Relaxed surfaces of TiSi (Pnma)

Miller indices refer to the conventional cell with roughly a = 13.1 Å, b = 3.6 Å, c = 5.0 Å. A slab's termination, or an adsorbate's site, needn't be the most stable one. Unless it was free, the lattice is the bulk crystal's, which may come from another functional.

A (410) slab (40 Si and 40 Ti atoms), relaxed in r2SCAN:
80
Lattice="4.9951 0 0 0 19.4875 0 0 0 25.194" pbc="T T F"
Si 0.141 0.625 7.241
Si 1.104 5.497 7.238
Si 2.357 10.369 7.241
Si 1.394 15.24 7.238
Ti 4.974 3.125 7.649
Ti 1.233 7.999 7.646
Ti 2.519 12.868 7.649
Ti 1.265 17.742 7.646
Si 2.538 3.733 7.911
Si 3.788 8.601 7.907
Si 4.955 13.477 7.911
Si 3.704 18.345 7.907
Ti 2.534 1.16 8.074
Ti 3.714 6.028 8.069
Ti 4.958 10.904 8.074
Ti 3.778 15.771 8.069
Si 1.218 2.81 9.789
Si 2.445 7.684 9.789
Si 1.279 12.553 9.789
Si 0.052 17.428 9.789
Ti 0.023 0.506 9.897
Ti 1.248 5.382 9.907
Ti 2.475 10.249 9.897
Ti 1.249 15.126 9.907
Ti 3.767 3.393 10.391
Ti 0 8.261 10.394
Ti 3.726 13.137 10.391
Ti 2.498 18.005 10.394
Si 2.617 1.081 10.593
Si 3.847 5.952 10.585
Si 4.876 10.825 10.593
Si 3.646 15.696 10.585
Si 1.157 0.132 12.207
Si 2.385 5.003 12.202
Si 1.341 9.875 12.207
Si 0.113 14.747 12.202
Ti 2.475 7.568 12.347
Ti 0.022 17.312 12.347
Ti 1.232 2.699 12.358
Ti 1.265 12.443 12.358
Ti 3.763 0.73 12.836
Ti 4.973 5.605 12.847
Ti 3.73 10.474 12.836
Ti 2.52 15.349 12.847
Si 3.838 3.298 12.987
Si 4.882 8.17 12.992
Si 3.654 13.041 12.987
Si 2.61 17.913 12.992
Si 2.378 2.348 14.601
Si 1.349 7.221 14.609
Si 0.119 12.092 14.601
Si 1.148 16.965 14.609
Ti 1.228 0.036 14.803
Ti 2.497 4.912 14.8
Ti 1.269 9.779 14.803
Ti 0 14.656 14.8
Ti 4.972 2.924 15.297
Ti 3.746 7.791 15.287
Ti 2.52 12.667 15.297
Ti 3.747 17.535 15.287
Si 3.777 0.62 15.405
Si 4.943 5.489 15.405
Si 3.716 10.363 15.405
Si 2.55 15.233 15.405
Ti 2.461 2.269 17.12
Ti 1.217 7.145 17.125
Ti 0.037 12.013 17.12
Ti 1.281 16.889 17.125
Si 1.291 4.572 17.287
Si 0.04 9.439 17.283
Si 1.207 14.316 17.287
Si 2.457 19.183 17.283
Ti 0.021 0.304 17.545
Ti 3.73 5.174 17.548
Ti 2.477 10.048 17.545
Ti 3.762 14.918 17.548
Si 4.854 2.804 17.953
Si 3.602 7.676 17.956
Si 2.638 12.548 17.953
Si 3.891 17.42 17.956

A (310) slab (32 Si and 32 Ti atoms), relaxed in r2SCAN:
64
Lattice="4.9951 0 0 0 16.985 0 0 0 26.154" pbc="T T F"
Si 1.17 3.383 7.266
Si 0.125 15.559 7.944
Ti 4.941 1.102 7.999
Ti 3.71 3.898 7.99
Si 2.497 1.683 8.147
Si 1.404 10.759 8.625
Ti 1.262 13.283 8.694
Ti 2.525 16.182 8.701
Si 3.702 13.903 8.86
Si 2.461 5.942 9.235
Ti 2.53 8.482 9.371
Ti 3.785 11.397 9.385
Si 4.968 9.115 9.548
Ti 1.236 3.665 9.868
Ti 0.015 6.597 10.035
Si 1.198 1.099 10.155
Si 3.818 4.366 10.435
Ti 3.743 1.785 10.643
Ti 0.011 15.819 10.597
Si 0.047 13.276 10.858
Si 2.609 16.5 11.195
Ti 1.246 11.021 11.279
Ti 2.495 13.935 11.374
Si 1.291 8.47 11.541
Ti 2.469 6.196 11.926
Si 3.63 11.686 11.897
Ti 3.726 9.131 12.033
Si 2.383 3.632 12.19
Si 4.867 6.881 12.567
Ti 1.228 1.37 12.704
Ti 4.966 4.319 12.741
Si 1.162 15.789 12.933
Si 3.833 2.059 13.221
Ti 0.029 13.529 13.413
Ti 3.768 16.478 13.45
Si 0.128 10.968 13.587
Si 2.612 14.216 13.964
Ti 1.269 8.718 14.121
Ti 2.527 11.652 14.228
Si 1.365 6.163 14.257
Si 3.704 9.379 14.613
Ti 2.5 3.914 14.78
Ti 3.75 6.828 14.875
Si 2.386 1.349 14.959
Si 4.948 4.573 15.296
Ti 1.252 16.063 15.511
Ti 4.984 2.029 15.557
Si 1.177 13.482 15.719
Si 3.797 16.75 15.999
Ti 4.98 11.252 16.119
Ti 3.759 14.184 16.286
Si 0.028 8.733 16.606
Ti 1.21 6.452 16.769
Ti 2.465 9.367 16.783
Si 2.535 11.907 16.919
Si 1.293 3.946 17.294
Ti 2.47 1.666 17.453
Ti 3.733 4.565 17.46
Si 3.591 7.09 17.529
Si 2.498 16.165 18.007
Si 4.87 2.289 18.21
Ti 1.285 13.951 18.165
Ti 0.054 16.746 18.155
Si 3.825 14.466 18.888

A (001) slab (24 Si and 24 Ti atoms), relaxed in r2SCAN:
48
Lattice="3.611 0 0 0 13.082 0 0 0 29.6497" pbc="T T F"
Si 2.708 8.276 7.431
Ti 0.903 9.971 7.563
Si 2.708 11.664 8.296
Ti 0.903 6.924 8.616
Ti 0.903 0.342 8.735
Si 2.708 5.148 8.665
Si 2.708 1.954 9.531
Ti 0.903 3.812 9.816
Ti 2.708 9.303 9.869
Si 0.903 11.119 9.957
Si 0.903 7.859 11.01
Ti 2.708 12.598 11.032
Si 0.903 1.366 11.121
Ti 2.708 6.047 11.101
Si 0.903 4.621 12.231
Ti 2.708 2.784 12.259
Ti 0.903 10.263 12.371
Si 2.708 8.438 12.462
Si 2.708 11.742 13.475
Ti 0.903 0.488 13.558
Ti 0.903 7.007 13.599
Si 2.708 5.175 13.671
Si 2.708 1.904 14.706
Ti 0.903 3.734 14.798
Ti 2.708 9.348 14.851
Si 0.903 11.178 14.944
Si 0.903 7.907 15.979
Ti 2.708 6.075 16.05
Ti 2.708 12.594 16.092
Si 0.903 1.34 16.175
Si 0.903 4.644 17.188
Ti 2.708 2.819 17.278
Si 2.708 8.461 17.419
Ti 0.903 10.298 17.391
Ti 0.903 7.035 18.549
Si 2.708 11.716 18.529
Ti 0.903 0.484 18.617
Si 2.708 5.223 18.639
Si 2.708 1.963 19.693
Ti 0.903 3.779 19.781
Ti 2.708 9.27 19.834
Si 0.903 11.128 20.119
Ti 2.708 12.74 20.915
Ti 2.708 6.158 21.034
Si 0.903 7.934 20.985
Si 0.903 1.418 21.354
Ti 2.708 3.111 22.087
Si 0.903 4.806 22.219

A (210) slab (32 Si and 32 Ti atoms), relaxed in r2SCAN with the first 24 atoms held:
64
Lattice="4.9951 0 0 0 14.943 0 0 0 26.8787" pbc="T T F"
Si 1.158 0.619 11.206
Si 1.339 8.091 11.206
Ti 3.755 1.376 11.624
Ti 3.738 8.847 11.624
Ti 2.48 5.956 12.09
Ti 0.018 13.428 12.09
Si 4.888 6.722 12.513
Si 2.604 14.194 12.513
Si 2.391 3.476 12.783
Si 0.107 10.947 12.783
Ti 4.977 4.242 13.206
Ti 2.515 11.714 13.206
Ti 1.24 1.351 13.672
Ti 1.257 8.823 13.672
Si 3.837 2.108 14.09
Si 3.656 9.579 14.09
Si 1.339 6.346 14.367
Si 1.158 13.817 14.367
Ti 3.738 7.102 14.785
Ti 3.755 14.574 14.785
Ti 2.48 4.211 15.251
Ti 0.018 11.682 15.251
Si 4.888 4.977 15.674
Si 2.604 12.449 15.674
Ti 1.155 4.762 7.615
Ti 1.342 12.233 7.615
Si 3.646 5.597 7.678
Si 3.846 13.069 7.678
Si 1.085 2.316 7.916
Si 1.413 9.787 7.916
Ti 3.688 3.123 8.545
Ti 3.805 10.594 8.545
Ti 4.963 0.182 8.995
Ti 2.53 7.654 8.995
Si 2.523 0.929 9.195
Si 4.97 8.401 9.195
Si 2.421 5.211 9.672
Si 0.077 12.683 9.672
Ti 4.991 5.97 10.024
Ti 2.501 13.441 10.024
Ti 1.245 3.077 10.507
Ti 1.253 10.549 10.507
Si 3.849 3.836 10.956
Si 3.644 11.308 10.956
Si 2.381 1.737 15.91
Si 0.116 9.208 15.91
Ti 4.971 2.523 16.379
Ti 2.522 9.995 16.379
Ti 1.255 7.083 16.861
Ti 1.243 14.555 16.861
Si 3.808 0.37 17.207
Si 3.684 7.842 17.207
Si 1.313 4.65 17.682
Si 1.184 12.122 17.682
Ti 3.749 5.392 17.892
Ti 3.743 12.863 17.892
Ti 2.496 2.456 18.32
Ti 0.002 9.927 18.32
Si 4.883 3.274 18.968
Si 2.609 10.746 18.968
Si 4.905 7.449 19.2
Si 2.588 14.921 19.2
Ti 0.096 0.83 19.25
Ti 2.401 8.302 19.25
